Relaxed structures from a DFT study of the Al vacancy on Al/Sc-terminated L12 Al3Sc(111)

They can include metastable forms and reference structures, such as a clean host or a free molecule. Learned potentials proposed many of the starting structures, and made any amorphous part.

A slab (Al44Sc15), relaxed in r2SCAN with the first 24 atoms held:
59
Lattice="0 -10.0102 0 8.6691 5.0051 0 0 0 24" pbc="T T F"
Al 0 -8.342 6.5
Al 1.445 -5.839 6.5
Al 4.335 -5.839 6.5
Sc 0 -3.337 6.5
Al 2.89 -3.337 6.5
Sc 5.779 -3.337 6.5
Al 1.445 -0.834 6.5
Al 4.335 -0.834 6.5
Al 7.224 -0.834 6.5
Sc 2.89 1.668 6.5
Al 5.779 1.668 6.5
Al 7.224 4.171 6.5
Al 1.445 -7.508 8.859
Al 0 -5.005 8.859
Sc 2.89 -5.005 8.859
Al 5.779 -5.005 8.859
Al 1.445 -2.503 8.859
Al 4.335 -2.503 8.859
Al 7.224 -2.503 8.859
Sc 0 0 8.859
Al 2.89 0 8.859
Sc 5.779 0 8.859
Al 4.335 2.503 8.859
Al 7.224 2.502 8.859
Al 1.447 -9.171 11.235
Al 2.886 -6.678 11.236
Sc 5.779 -6.671 11.242
Al 1.457 -4.179 11.236
Al 4.327 -4.175 11.222
Al 7.237 -4.178 11.236
Al 0 -1.659 11.222
Sc 2.887 -1.669 11.242
Al 5.772 -1.667 11.216
Sc 8.662 -1.665 11.245
Al 4.333 0.835 11.245
Al 7.22 0.84 11.216
Sc 0 -3.321 13.547
Sc 5.766 -3.344 13.547
Al 4.332 -5.851 13.626
Al 7.2 -5.852 13.649
Al 1.412 -5.843 13.637
Al 2.889 -3.309 13.649
Al 8.657 -3.306 13.637
Al 4.319 -0.857 13.613
Al 1.454 -0.826 13.626
Al 7.217 -0.83 13.598
Al 5.791 1.693 13.613
Sc 2.877 -8.335 13.651
Sc 0.05 -9.977 15.947
Sc 2.885 -5.065 15.947
Sc 5.802 -0.013 15.91
Al 7.194 -2.488 16.013
Al 2.955 -0.173 15.977
Al 8.641 0.019 16.013
Al 4.516 2.533 15.976
Al 5.815 -5.015 16.084
Al 1.471 -2.529 16.084
Al 4.337 -2.537 16.07
Al 7.255 2.517 16.07

A slab (Al44Sc15), relaxed in r2SCAN with the first 24 atoms held:
59
Lattice="0 -10.0102 0 8.6691 5.0051 0 0 0 24" pbc="T T F"
Al 0 -8.342 6.5
Al 1.445 -5.839 6.5
Al 4.335 -5.839 6.5
Sc 0 -3.337 6.5
Al 2.89 -3.337 6.5
Sc 5.779 -3.337 6.5
Al 1.445 -0.834 6.5
Al 4.335 -0.834 6.5
Al 7.224 -0.834 6.5
Sc 2.89 1.668 6.5
Al 5.779 1.668 6.5
Al 7.224 4.171 6.5
Al 1.445 -7.508 8.859
Al 0 -5.005 8.859
Sc 2.89 -5.005 8.859
Al 5.779 -5.005 8.859
Al 1.445 -2.503 8.859
Al 4.335 -2.503 8.859
Al 7.224 -2.503 8.859
Sc 0 0 8.859
Al 2.89 0 8.859
Sc 5.779 0 8.859
Al 4.335 2.503 8.859
Al 7.224 2.502 8.859
Sc 0 -6.674 11.207
Al 2.903 -6.686 11.221
Al 7.203 -4.181 11.217
Al 1.44 -4.142 11.216
Al 5.766 -1.681 11.221
Al 1.466 0.824 11.217
Al 7.229 0.863 11.216
Sc 5.777 -6.672 11.253
Al 4.326 -4.176 11.27
Al 0 -1.656 11.269
Sc 2.892 -1.667 11.253
Al 4.343 0.829 11.27
Al 0 -8.455 13.451
Al 1.526 -5.772 13.452
Al 7.143 -0.766 13.452
Sc 2.842 -8.329 13.674
Al 4.333 -5.855 13.659
Al 7.195 -5.852 13.657
Sc 0 -3.338 13.679
Al 2.898 -3.305 13.658
Sc 5.827 -3.324 13.674
Al 1.474 -0.847 13.658
Al 4.335 -0.849 13.659
Al 5.771 1.7 13.658
Al 8.668 -1.683 15.457
Sc 0 -9.844 15.909
Sc 2.698 -5.093 15.931
Sc 5.97 -0.087 15.931
Al 4.242 -2.558 16.025
Al 4.425 2.446 16.025
Al 5.657 -5.101 16.063
Al 1.538 -2.382 16.111
Al 3.011 -0.094 16.064
Al 7.13 2.622 16.111
Al 0 -4.384 16.753
